BeAg2TiO4 (I-42m)

BeAg2TiO4 was derived from BeAg2SnS4 (I-42m; itself a constructed crystal) by replacing Sn by Ti, then replacing S by O.

r2SCAN: meta-GGA DFT (our DFT code), gave the structure
HSE06: hybrid DFT (VASP), at the r2SCAN geometry
PBEsol: plane-wave DFT (our DFT code), relaxed for itself
PBEsol+U: plane-wave DFT (VASP; U = 3 eV on Ti d), relaxed for itself

Computing times, on virtual CPUs of a shared AMD EPYC server
Method | k-points | One run
r2SCAN (our DFT code) | 7×7×7 | 44 s on 1 CPU
PBEsol (our DFT code) | 7×7×7 | 23 s on 1 CPU
PBEsol+U (VASP) | 7×7×7 | not given
r2SCAN+D3(BJ) (our DFT code) | 7×7×7 | 32 s on 1 CPU
MGGAC (VASP) | 7×7×7 | not given
HSE06 (VASP) | 4×4×4 | not given
DD-RSH-CAM (VASP) | 4×4×4 | not given
One run is the wall time to compute the 8-atom cell from scratch, at fixed geometry with those k-points, plus any analysis of its bands, orbitals and charges, which differs between methods. One run of DD-RSH-CAM (VASP) leaves out the run for its permittivity.

Property | r2SCAN | HSE06 | PBEsol | PBEsol+U
Band gap (eV) | 1.74 | 2.83 | 1.25 | 1.20
Formation energy (eV/atom) | −1.939 | n/a | −1.769 | n/a
Volume per atom (Å³) | 12.02 | n/a | 11.83 | 11.94
Harmonic-mean electron mass (m_e) | 0.511 | n/a | 0.465 | 0.445
Long-wavelength refractive index | 2.20 | n/a | 2.35 | n/a
Highest TO phonon at Γ (cm⁻¹) | 733 | n/a | 718 | n/a

In r2SCAN the gap is indirect; the valence edge is mainly O p and Ag d; the conduction edge is mainly Ag s and O s. The hybrid DD-RSH-CAM in the program VASP disagrees on the band gap, giving 3.83 eV.

At 0 K, r2SCAN finds a vibration that is very soft or unstable.

Tetragonal, I-42m (No. 121), with a = 4.186 Å, c = 10.973 Å
Be 2a (0, 0, 0)
O 8i (0.267, 0.267, 0.4155)
Ag 4d (0, 1/2, 1/4)
Ti 2b (0, 0, 1/2)

Ti has 4 O at 1.83 Å; Be has 4 O at 1.66 Å; Ag has 4 O at 2.35 Å.